Relaxed point defects in ZrHfO4 (Pc)

Each is one defect in a periodic cell, named by the atoms that it adds and removes. Nearby atoms may have rearranged, and its site needn't be the most stable one. Unless it was free, the lattice is the bulk crystal's, which may come from another functional.

One O vacancy (Hf16O63Zr16), loosely relaxed in r2SCAN:
95
Lattice="0 10.5312 0 -10.1042 5.2656 -0.0309 0.0221 5.2656 10.1576" pbc="T T T"
O -2.695 2.529 -0.009
O -2.317 5.155 0
O -2.691 7.796 -0.009
O -2.296 10.449 0.009
O -5.409 3.236 0.503
O -0.311 3.162 0.495
O -4.729 5.876 0.543
O -5.395 8.495 0.503
O -0.349 8.531 0.529
O -9.775 11.14 0.532
O -4.706 11.151 0.55
Hf -6.419 6.75 1.245
Zr -8.758 9.374 1.229
Hf -6.402 12.015 1.246
Zr -8.775 14.638 1.249
Hf -1.352 1.479 1.263
Zr -3.717 4.109 1.25
Hf -1.359 6.751 1.268
Zr -3.712 9.376 1.254
O -2.677 2.732 2.514
O -7.334 5.345 2.518
O -2.313 5.372 2.533
O -7.741 7.999 2.501
O -2.691 8.004 2.529
O -7.365 10.627 2.51
O -2.309 10.63 2.54
O -7.734 13.262 2.514
O -5.395 7.296 3.036
O -0.336 7.301 3.05
O -5.382 12.566 3.035
O -0.353 2.032 3.053
O -4.688 4.638 3.1
O -9.757 9.906 3.068
O -4.703 9.91 3.09
O -9.752 15.162 3.093
Zr -8.76 16.942 3.738
Hf -1.345 3.777 3.807
Zr -3.71 6.42 3.796
Hf -6.398 9.039 3.784
Hf -1.352 9.042 3.813
Zr -8.755 11.684 3.772
Zr -3.702 11.683 3.795
Hf -6.391 14.308 3.789
O -7.743 7.793 5.037
O -7.36 10.431 5.048
O -7.737 13.06 5.048
O -2.308 5.161 5.076
O -2.686 7.791 5.068
O -2.313 10.425 5.08
O -2.681 13.055 5.064
O -7.361 15.696 5.052
O -0.337 3.235 5.601
O -4.701 5.885 5.636
O -5.39 8.494 5.574
O -0.337 8.492 5.601
O -9.749 11.148 5.612
O -4.702 11.15 5.63
O -5.383 13.761 5.581
O -9.755 16.415 5.611
Hf -6.401 6.753 6.317
Hf -1.339 6.751 6.343
Zr -8.745 9.376 6.304
Zr -3.708 9.378 6.336
Hf -6.395 12.021 6.327
Hf -1.335 12.021 6.349
Zr -8.751 14.648 6.306
Zr -3.697 14.64 6.335
O -2.304 5.373 7.619
O -7.734 8.006 7.585
O -2.682 8.01 7.605
O -7.343 10.631 7.591
O -2.304 10.637 7.617
O -7.729 13.278 7.586
O -2.673 13.279 7.609
O -7.354 15.903 7.593
O -5.384 7.308 8.115
O -0.346 7.291 8.136
O -5.377 12.569 8.116
O -0.326 12.574 8.146
O -9.735 9.918 8.157
O -4.695 9.914 8.177
O -9.747 15.177 8.154
O -4.69 15.182 8.177
Zr -8.753 11.688 8.85
Zr -8.745 16.95 8.849
Hf -6.399 9.047 8.865
Hf -1.334 9.035 8.878
Zr -3.693 11.689 8.871
Hf -6.385 14.308 8.864
Hf -1.319 14.334 8.891
Zr -3.701 16.961 8.867
O -7.417 10.426 10.124
O -7.718 13.057 10.124
O -7.351 15.69 10.133
O -7.725 18.312 10.127

One O vacancy (Hf16O63Zr16, charge -2), loosely relaxed in r2SCAN:
95
Lattice="0 10.5312 0 -10.1042 5.2656 -0.0309 0.0221 5.2656 10.1576" pbc="T T T"
O -7.691 7.746 -0.023
O -2.303 10.436 -0.006
O -7.744 13.082 -0.022
O -0.349 3.198 0.459
O -5.386 3.252 0.499
O -9.748 5.881 0.55
O -0.359 8.5 0.543
O -4.683 5.9 0.564
O -5.429 8.541 0.565
O -9.746 11.156 0.612
O -4.679 11.166 0.581
Zr -8.694 9.392 1.11
Hf -1.352 1.499 1.246
Zr -3.692 4.111 1.245
Hf -6.402 12.044 1.223
Zr -8.754 14.632 1.219
Hf -6.387 6.74 1.257
Hf -1.359 6.754 1.268
Zr -3.717 9.389 1.256
O -2.684 2.738 2.527
O -7.344 5.335 2.509
O -2.311 5.361 2.537
O -7.719 7.966 2.495
O -2.692 7.997 2.526
O -7.35 10.609 2.456
O -2.291 10.634 2.547
O -7.744 13.255 2.512
O -0.336 2.039 3.039
O -4.7 4.635 3.093
O -5.379 7.287 3.056
O -0.349 7.299 3.062
O -9.757 9.917 3.123
O -4.683 9.904 3.124
O -5.389 12.55 3.085
O -9.744 15.166 3.068
Zr -8.758 11.651 3.743
Zr -8.748 16.954 3.735
Hf -1.322 3.767 3.82
Zr -3.701 6.407 3.8
Hf -6.406 9.035 3.759
Hf -1.346 9.043 3.795
Zr -3.688 11.684 3.817
Hf -6.398 14.292 3.791
O -7.744 7.795 5.029
O -7.35 10.426 5.038
O -7.732 13.05 5.037
O -2.311 5.15 5.08
O -2.687 7.78 5.062
O -2.315 10.401 5.086
O -2.66 13.031 5.088
O -7.351 15.704 5.052
O -9.753 16.435 5.541
O -0.334 3.236 5.628
O -4.696 5.89 5.639
O -5.397 8.499 5.566
O -0.338 8.474 5.561
O -9.739 11.151 5.628
O -5.389 13.771 5.591
O -4.709 11.161 5.651
Hf -1.338 6.741 6.333
Hf -6.408 6.761 6.328
Zr -8.736 9.366 6.318
Zr -3.72 9.377 6.335
Hf -6.405 12.04 6.34
Zr -8.779 14.65 6.286
Hf -1.294 11.997 6.407
Zr -3.715 14.644 6.366
O -2.292 5.361 7.614
O -7.694 8.014 7.559
O -2.681 8.003 7.593
O -7.363 10.648 7.591
O -2.383 10.652 7.608
O -7.79 13.278 7.582
O -2.688 13.278 7.616
O -7.302 15.881 7.619
O -9.904 15.211 7.942
O -5.357 7.32 8.099
O -0.345 7.285 8.127
O -5.415 12.589 8.135
O -9.728 9.91 8.172
O -4.721 9.923 8.177
O -0.343 12.545 8.18
O -4.696 15.185 8.19
Hf -6.406 9.035 8.858
Hf -1.344 9.04 8.864
Zr -8.752 11.705 8.852
Zr -3.73 11.714 8.86
Hf -1.311 14.28 8.883
Hf -6.512 14.391 8.934
Zr -3.709 16.927 8.866
Zr -8.678 16.764 8.99
O -2.698 7.8 10.14
O -7.339 10.429 10.129
O -2.275 10.437 10.148
O -2.686 13.068 10.146

One O vacancy (Hf16O63Zr16, charge -1, atomic moments summing to 0.7 μB), loosely relaxed in r2SCAN:
95
Lattice="0 10.5312 0 -10.1042 5.2656 -0.0309 0.0221 5.2656 10.1576" pbc="T T T"
O -7.733 13.057 -0.017
O -0.354 3.212 0.472
O -5.389 3.254 0.503
O -9.757 5.882 0.542
O -5.427 8.533 0.541
O -0.352 8.497 0.529
O -4.697 5.901 0.562
O -9.75 11.155 0.587
O -4.712 11.152 0.55
Zr -8.717 9.39 1.144
Hf -1.352 1.5 1.248
Zr -3.701 4.117 1.249
Hf -6.391 12.049 1.247
Zr -8.763 14.638 1.233
Hf -6.4 6.749 1.253
Hf -1.359 6.756 1.263
Zr -3.719 9.384 1.251
O -2.687 2.742 2.526
O -7.354 5.355 2.521
O -2.313 5.369 2.534
O -7.732 7.982 2.501
O -2.694 8.002 2.523
O -7.357 10.621 2.452
O -2.306 10.637 2.536
O -7.744 13.27 2.519
O -0.341 2.038 3.046
O -5.384 7.296 3.045
O -4.702 4.642 3.1
O -0.346 7.306 3.053
O -9.755 9.92 3.107
O -4.696 9.914 3.108
O -5.392 12.562 3.075
O -9.753 15.177 3.073
Zr -8.759 11.663 3.748
Hf -1.326 3.776 3.81
Zr -3.705 6.416 3.796
Hf -6.404 9.036 3.766
Hf -1.352 9.045 3.794
Zr -3.693 11.687 3.808
Hf -6.402 14.306 3.801
Zr -8.755 16.959 3.755
O -7.741 7.794 5.041
O -7.353 10.429 5.033
O -7.737 13.052 5.044
O -2.309 5.159 5.073
O -2.688 7.789 5.06
O -2.315 10.417 5.078
O -2.674 13.049 5.078
O -7.359 15.701 5.074
O -0.335 3.232 5.615
O -4.7 5.888 5.639
O -5.397 8.494 5.572
O -0.341 8.482 5.571
O -9.743 11.149 5.621
O -4.705 11.157 5.646
O -5.393 13.767 5.596
O -9.755 16.426 5.579
Hf -1.34 6.742 6.332
Hf -6.404 6.757 6.337
Zr -8.741 9.369 6.314
Zr -3.717 9.375 6.331
Hf -6.404 12.028 6.333
Zr -8.782 14.639 6.303
Zr -3.706 14.643 6.345
Hf -1.321 12.009 6.38
O -2.296 5.358 7.609
O -7.718 7.998 7.578
O -2.685 7.997 7.593
O -7.361 10.635 7.589
O -2.354 10.638 7.606
O -7.766 13.271 7.587
O -2.695 13.271 7.609
O -7.313 15.879 7.649
O -9.846 15.188 8.025
O -5.368 7.313 8.109
O -0.341 7.285 8.125
O -5.413 12.577 8.14
O -9.737 9.906 8.162
O -4.712 9.917 8.175
O -0.355 12.545 8.169
O -4.693 15.177 8.182
Hf -6.4 9.034 8.862
Hf -1.351 9.037 8.868
Zr -8.753 11.691 8.85
Zr -3.717 11.7 8.863
Hf -1.324 14.288 8.879
Hf -6.456 14.351 8.896
Zr -8.713 16.839 8.946
Zr -3.7 16.935 8.861
O -2.697 7.796 10.141
O -7.35 10.426 10.133
O -2.289 10.437 10.147
O -7.697 13.039 10.125
O -2.686 13.066 10.144
O -2.294 15.699 10.149

One O vacancy (Hf32O127Zr32, charge +2), relaxed in r2SCAN:
191
Lattice="-10.082 0 10.1267 10.1263 0 10.1885 -10.1042 10.5312 -0.0309" pbc="T T T"
Hf -1.393 1.479 1.227
Zr -8.76 9.392 1.244
Zr -3.726 4.111 1.258
Hf -6.415 6.76 1.266
O -2.679 2.717 2.532
O -7.746 8.014 2.532
O -2.296 0.121 2.551
O -7.359 5.379 2.574
O -0.185 2.207 2.866
O -5.382 7.304 3.041
O -4.692 4.636 3.121
O -9.776 9.957 3.067
Zr 1.367 1.137 3.826
Zr -3.718 1.154 3.801
Hf -6.406 3.788 3.827
Hf -1.409 3.775 3.848
Zr -8.766 6.426 3.814
Zr -3.71 6.419 3.798
Hf -6.393 9.025 3.812
Hf -11.447 9.053 3.784
O -2.677 2.524 5.071
O 2.373 2.523 5.098
O -2.309 5.168 5.085
O -7.729 7.775 5.085
O -2.681 7.786 5.064
O -12.418 10.434 5.056
O -7.369 10.419 5.068
O -7.364 5.148 5.193
O -4.713 0.612 5.627
O 0.338 0.609 5.624
O -5.391 3.218 5.609
O -0.328 3.207 5.583
O -9.766 5.879 5.633
O -4.709 5.88 5.644
O -10.436 8.488 5.554
O -5.4 8.463 5.609
Hf -6.421 1.467 6.301
Zr -3.7 4.111 6.336
Zr 1.359 4.119 6.324
Hf -11.47 6.752 6.295
Hf -1.323 6.755 6.35
Zr -13.809 9.384 6.314
Zr -8.755 9.365 6.328
Zr -3.71 9.364 6.341
Hf -1.334 1.482 6.365
Hf 3.7 1.474 6.38
Zr -8.807 4.092 6.364
Hf -6.393 6.737 6.397
O -7.362 0.106 7.611
O -2.302 0.096 7.627
O 2.744 0.089 7.644
O -7.723 2.713 7.581
O -2.676 2.731 7.613
O 2.359 2.738 7.626
O -12.441 5.376 7.573
O -2.285 5.365 7.615
O -12.799 8.006 7.581
O -7.755 7.993 7.626
O -2.67 8.001 7.608
O -7.335 5.352 7.927
O -5.367 2.015 8.101
O -0.331 2.028 8.149
O -9.806 4.68 8.133
O -10.47 7.317 8.056
O -5.352 7.312 8.12
O -0.319 7.316 8.141
O -9.765 9.912 8.141
O 4.708 2.038 8.155
O -4.667 4.637 8.15
O 0.359 4.649 8.173
O -14.796 9.92 8.16
O -4.71 9.905 8.184
Hf -6.294 3.649 8.81
Hf -11.491 3.779 8.816
Hf -11.46 9.048 8.844
Hf -16.499 9.051 8.844
Zr -3.665 1.132 8.893
Zr 1.354 1.138 8.898
Zr 6.383 1.147 8.894
Zr -8.763 1.179 8.863
Hf -1.324 3.778 8.885
Hf 3.704 3.77 8.907
Zr -13.817 6.428 8.853
Zr -3.675 6.416 8.859
Zr 1.363 6.418 8.882
Zr -8.885 6.473 8.885
Hf -6.381 9.007 8.892
Hf -1.333 9.041 8.885
O -7.753 2.674 10.147
O -12.396 5.17 10.124
O -12.751 7.787 10.124
O -12.4 10.412 10.134
O -17.449 10.478 10.114
O -2.671 2.523 10.153
O 2.378 2.499 10.173
O 7.376 2.531 10.165
O -2.324 5.161 10.159
O 2.749 5.166 10.179
O -7.621 7.598 10.165
O -2.677 7.786 10.155
O 2.372 7.809 10.171
O -7.377 10.357 10.157
O -2.294 10.439 10.151
O -10.326 8.378 10.543
O -10.513 3.197 10.563
O -5.386 3.233 10.626
O -4.802 5.828 10.631
O -15.483 8.496 10.633
O -9.739 0.638 10.684
O -4.683 0.623 10.727
O 0.346 0.578 10.733
O -0.316 3.224 10.678
O 4.711 3.24 10.71
O -9.651 5.738 10.702
O -14.794 5.887 10.702
O 0.357 5.882 10.72
O -5.339 8.525 10.692
O -0.326 8.512 10.688
O 5.413 0.626 10.756
Hf -6.381 1.493 11.408
Hf -1.327 1.486 11.43
Zr -3.679 4.102 11.406
Zr 1.361 4.112 11.441
Hf -11.412 6.726 11.384
Hf -1.316 6.764 11.428
Zr -13.802 9.363 11.398
Zr -8.749 9.358 11.425
Zr -3.658 9.4 11.422
Hf 3.724 1.493 11.462
Hf -6.258 6.845 11.553
Zr -9.005 3.883 11.668
O -7.418 5.332 12.41
O -12.736 7.982 12.64
O -7.333 0.104 12.69
O -2.291 0.096 12.698
O 2.757 0.122 12.729
O -7.664 2.696 12.72
O -2.669 2.745 12.682
O 2.384 2.756 12.713
O -12.378 5.355 12.667
O -2.296 5.368 12.685
O -7.678 8.047 12.712
O -2.665 8.008 12.696
O -10.374 7.319 13.134
O -5.329 2.04 13.171
O -0.322 2.04 13.208
O -4.711 4.694 13.206
O -0.311 7.31 13.223
O -14.778 9.894 13.24
O -9.744 9.915 13.22
O 4.724 2.049 13.255
O 0.366 4.657 13.274
O -5.347 7.339 13.288
O -4.675 9.926 13.259
O -9.773 4.699 13.366
Zr -8.702 6.455 13.914
Hf -11.432 9.042 13.938
Zr -3.673 1.142 13.959
Zr 1.357 1.169 13.966
Hf -6.33 3.752 13.954
Hf -1.323 3.772 13.955
Zr -3.638 6.413 13.974
Hf -6.367 9.101 14
O -7.328 5.177 15.12
O -2.661 2.525 15.219
O 2.378 2.525 15.24
O -2.293 5.162 15.225
O -7.714 7.804 15.221
O -2.671 7.803 15.23
O -12.398 10.417 15.205
O -7.355 10.443 15.236
O -5.36 3.219 15.723
O -0.315 3.225 15.743
O -10.415 8.494 15.714
O -4.689 0.605 15.797
O 0.361 0.612 15.798
O -9.702 5.905 15.785
O -4.681 5.882 15.789
O -5.379 8.519 15.782
Hf -1.333 1.472 16.496
Zr -3.691 4.111 16.497
Hf -6.368 6.765 16.489
Zr -8.745 9.377 16.494
O -2.681 2.725 17.749
O -7.331 5.362 17.726
O -2.292 0.097 17.775
O -7.713 8.006 17.759
O -0.306 2.058 18.261
O -4.683 4.645 18.342
O -5.371 7.305 18.288
O -9.734 9.937 18.319

One O vacancy (Hf32O127Zr32, charge +1, atomic moments summing to 0.5 μB), loosely relaxed in r2SCAN:
191
Lattice="-10.082 0 10.1267 10.1263 0 10.1885 -10.1042 10.5312 -0.0309" pbc="T T T"
Zr -8.763 9.378 1.243
Hf -1.367 1.484 1.262
Zr -3.717 4.109 1.256
Hf -6.409 6.753 1.259
O -2.311 0.107 2.543
O -2.693 2.735 2.528
O -7.367 5.373 2.548
O -7.745 8.004 2.521
O -0.327 2.048 3.039
O -5.386 7.303 3.04
O -4.703 4.644 3.105
O -9.759 9.912 3.082
Zr 1.344 1.147 3.813
Zr -3.709 1.161 3.799
Hf -6.402 3.782 3.81
Hf -1.352 3.771 3.81
Zr -8.763 6.422 3.799
Zr -3.705 6.416 3.794
Hf -11.447 9.045 3.785
Hf -6.399 9.033 3.8
O -12.415 10.431 5.05
O -2.679 2.527 5.069
O 2.369 2.525 5.081
O -7.362 5.155 5.129
O -2.304 5.163 5.072
O -7.732 7.782 5.068
O -2.683 7.787 5.064
O -7.364 10.422 5.063
O -4.707 0.618 5.637
O -5.389 3.222 5.598
O -0.332 3.224 5.601
O -9.753 5.882 5.644
O -4.702 5.879 5.64
O -10.439 8.489 5.569
O -5.394 8.477 5.595
O 0.353 0.613 5.653
Hf -6.41 1.478 6.314
Zr -8.78 4.099 6.34
Zr -3.691 4.108 6.324
Zr 1.359 4.112 6.328
Hf -1.33 6.749 6.338
Hf -11.459 6.751 6.312
Zr -13.805 9.381 6.307
Zr -8.751 9.37 6.322
Zr -3.706 9.369 6.337
Hf -1.337 1.485 6.35
Hf 3.703 1.481 6.364
Hf -6.39 6.742 6.363
O -7.359 0.099 7.603
O -2.302 0.097 7.619
O 2.749 0.093 7.637
O -7.732 2.721 7.584
O -2.681 2.731 7.609
O 2.364 2.734 7.62
O -12.423 5.365 7.579
O -2.289 5.361 7.609
O -12.791 8.004 7.578
O -7.741 7.995 7.608
O -2.673 7.997 7.604
O -7.325 5.356 7.767
O -5.389 2.031 8.127
O 4.717 2.037 8.147
O -10.461 7.295 8.097
O -5.36 7.309 8.115
O -0.324 7.302 8.135
O -0.336 2.027 8.151
O -9.77 4.648 8.159
O -4.674 4.635 8.16
O 0.359 4.645 8.179
O -14.798 9.919 8.152
O -9.753 9.904 8.157
O -4.702 9.909 8.179
Hf -6.343 3.71 8.828
Hf -11.471 3.77 8.843
Zr -13.807 6.422 8.845
Hf -16.495 9.042 8.839
Zr -8.757 1.15 8.854
Zr -3.677 1.141 8.879
Zr 1.352 1.14 8.891
Zr 6.396 1.152 8.899
Hf -1.331 3.775 8.884
Hf 3.709 3.768 8.902
Zr -8.814 6.441 8.861
Zr -3.681 6.412 8.854
Zr 1.36 6.414 8.883
Hf -11.45 9.046 8.85
Hf -6.382 9.024 8.875
Hf -1.339 9.035 8.885
O -7.738 2.57 10.125
O -12.395 5.167 10.123
O -7.648 7.656 10.149
O -12.769 7.792 10.119
O -17.456 10.442 10.107
O -12.405 10.423 10.126
O -2.685 2.528 10.15
O 2.378 2.507 10.166
O 7.409 2.527 10.171
O -2.32 5.161 10.156
O 2.749 5.159 10.171
O -2.68 7.784 10.15
O 2.375 7.795 10.165
O -7.371 10.378 10.15
O -2.291 10.434 10.154
O -10.472 3.223 10.635
O -15.484 8.496 10.632
O -10.387 8.455 10.607
O -9.737 0.628 10.702
O -4.69 0.629 10.718
O 0.354 0.606 10.738
O 5.417 0.627 10.75
O -0.328 3.23 10.681
O 4.72 3.234 10.698
O -5.414 3.257 10.657
O -4.771 5.848 10.65
O -14.794 5.885 10.689
O -9.693 5.852 10.702
O 0.357 5.88 10.724
O -5.347 8.53 10.678
O -0.328 8.5 10.684
Hf -6.392 1.481 11.408
Hf -1.334 1.488 11.425
Zr -8.807 4.04 11.421
Zr -3.692 4.104 11.408
Zr 1.36 4.11 11.434
Hf -11.43 6.745 11.388
Hf -1.325 6.757 11.427
Zr -13.802 9.372 11.388
Zr -8.754 9.371 11.418
Zr -3.66 9.398 11.422
Hf 3.725 1.49 11.452
Hf -6.282 6.845 11.509
O -7.353 5.362 12.52
O -12.755 7.997 12.646
O -7.342 0.101 12.68
O -2.295 0.102 12.695
O 2.754 0.121 12.722
O -7.715 2.72 12.677
O -2.675 2.742 12.684
O 2.383 2.749 12.707
O -12.388 5.366 12.661
O -2.297 5.364 12.686
O -7.696 8.037 12.695
O -2.665 8.003 12.693
O -5.358 2.039 13.18
O -0.326 2.038 13.212
O 4.727 2.044 13.244
O -4.699 4.675 13.229
O -10.399 7.308 13.163
O -0.32 7.295 13.227
O -14.787 9.906 13.229
O -9.742 9.917 13.233
O -9.73 4.646 13.257
O 0.366 4.649 13.277
O -5.347 7.335 13.253
O -4.682 9.927 13.258
Hf -6.366 3.76 13.933
Zr -8.721 6.419 13.906
Hf -11.433 9.042 13.936
Zr -3.683 1.149 13.955
Zr 1.359 1.168 13.968
Hf -1.326 3.771 13.96
Zr -3.648 6.411 13.971
Hf -6.374 9.086 13.985
O -2.66 2.524 15.222
O 2.383 2.526 15.24
O -7.331 5.17 15.151
O -2.288 5.161 15.229
O -7.718 7.794 15.21
O -2.667 7.796 15.232
O -12.397 10.422 15.203
O -7.351 10.439 15.23
O -5.364 3.224 15.718
O -10.42 8.495 15.722
O -4.684 0.61 15.792
O 0.366 0.614 15.807
O -0.311 3.226 15.753
O -9.717 5.887 15.76
O -4.677 5.884 15.792
O -5.376 8.512 15.767
Hf -1.328 1.477 16.502
Zr -3.691 4.106 16.493
Hf -6.371 6.76 16.482
Zr -8.741 9.369 16.482
O -7.333 5.363 17.732
O -2.287 0.097 17.774
O -2.668 2.73 17.757
O -7.712 8.001 17.752
O -0.31 2.04 18.288
O -4.679 4.644 18.335
O -5.365 7.301 18.282
O -9.73 9.915 18.32
